Relaxed crystal structures

YFe2GeC (Cmcm), relaxed in r2SCAN:
{"group": "Cmcm", "cell": {"a": 3.629, "b": 10.86, "c": 7.202}, "sites": [["Y", "4c", 0, 0.5391, 0.25], ["Fe", "8f", 0, 0.8363, 0.0523], ["Ge", "4c", 0, 0.2651, 0.25], ["C", "4a", 0, 0, 0]]}

YFe2SiC (Cmcm), relaxed in r2SCAN:
{"group": "Cmcm", "cell": {"a": 3.607, "b": 10.672, "c": 7.05}, "sites": [["Y", "4c", 0, 0.5421, 0.25], ["Fe", "8f", 0, 0.8335, 0.0548], ["Si", "4c", 0, 0.2668, 0.25], ["C", "4a", 0, 0, 0]]}

YFe2SiC (Cmcm), relaxed in PBEsol:
{"group": "Cmcm", "cell": {"a": 3.717, "b": 10.305, "c": 6.64}, "sites": [["Y", "4c", 0, 0.5511, 0.25], ["Fe", "8f", 0, 0.8346, 0.0634], ["Si", "4c", 0, 0.2701, 0.25], ["C", "4a", 0, 0, 0]]}

ThFe2GeC (Cmcm), relaxed in r2SCAN:
{"group": "Cmcm", "cell": {"a": 3.795, "b": 11.115, "c": 7.323}, "sites": [["Th", "4c", 0, 0.545, 0.25], ["Fe", "8f", 0, 0.8345, 0.0544], ["Ge", "4c", 0, 0.2684, 0.25], ["C", "4a", 0, 0, 0]]}

ThFe2SnC (Cmcm), relaxed in r2SCAN:
{"group": "Cmcm", "cell": {"a": 3.901, "b": 11.764, "c": 7.498}, "sites": [["Th", "4c", 0, 0.5423, 0.25], ["Fe", "8f", 0, 0.8468, 0.0517], ["Sn", "4c", 0, 0.267, 0.25], ["C", "4a", 0, 0, 0]]}

ThFe2AlC (Cmcm), relaxed in r2SCAN:
{"group": "Cmcm", "cell": {"a": 3.786, "b": 11.092, "c": 7.413}, "sites": [["Th", "4c", 0, 0.5435, 0.25], ["Fe", "8f", 0, 0.8339, 0.0543], ["Al", "4c", 0, 0.2676, 0.25], ["C", "4a", 0, 0, 0]]}

LuFe2GeC (Cmcm), relaxed in r2SCAN:
{"group": "Cmcm", "cell": {"a": 3.527, "b": 10.858, "c": 7.128}, "sites": [["Lu", "4c", 0, 0.5359, 0.25], ["Fe", "8f", 0, 0.8375, 0.0514], ["Ge", "4c", 0, 0.2626, 0.25], ["C", "4a", 0, 0, 0]]}

LaFe2SiC (Cmcm), relaxed in r2SCAN:
{"group": "Cmcm", "cell": {"a": 3.931, "b": 10.831, "c": 7.088}, "sites": [["La", "4c", 0, 0.5448, 0.25], ["Fe", "8f", 0, 0.8318, 0.0613], ["Si", "4c", 0, 0.2663, 0.25], ["C", "4a", 0, 0, 0]]}

ThFe2GeC (P63/mmc), relaxed in r2SCAN:
{"group": "P6_3/mmc", "cell": {"a": 4.29, "c": 10.14}, "sites": [["Th", "2c", "1/3", "2/3", 0.25], ["Fe", "4f", "1/3", "2/3", 0.5637], ["Ge", "2a", 0, 0, 0], ["C", "2d", "1/3", "2/3", 0.75]]}

ThFe2GeC (P4mm), relaxed in r2SCAN:
{"group": "P4mm", "cell": {"a": 3.914, "c": 5.471}, "sites": [["Th", "1a", 0, 0, 0.52], ["Fe", "2c", 0.5, 0, 0.0124], ["Ge", "1b", 0.5, 0.5, 0.2947], ["C", "1a", 0, 0, -0.0197]]}
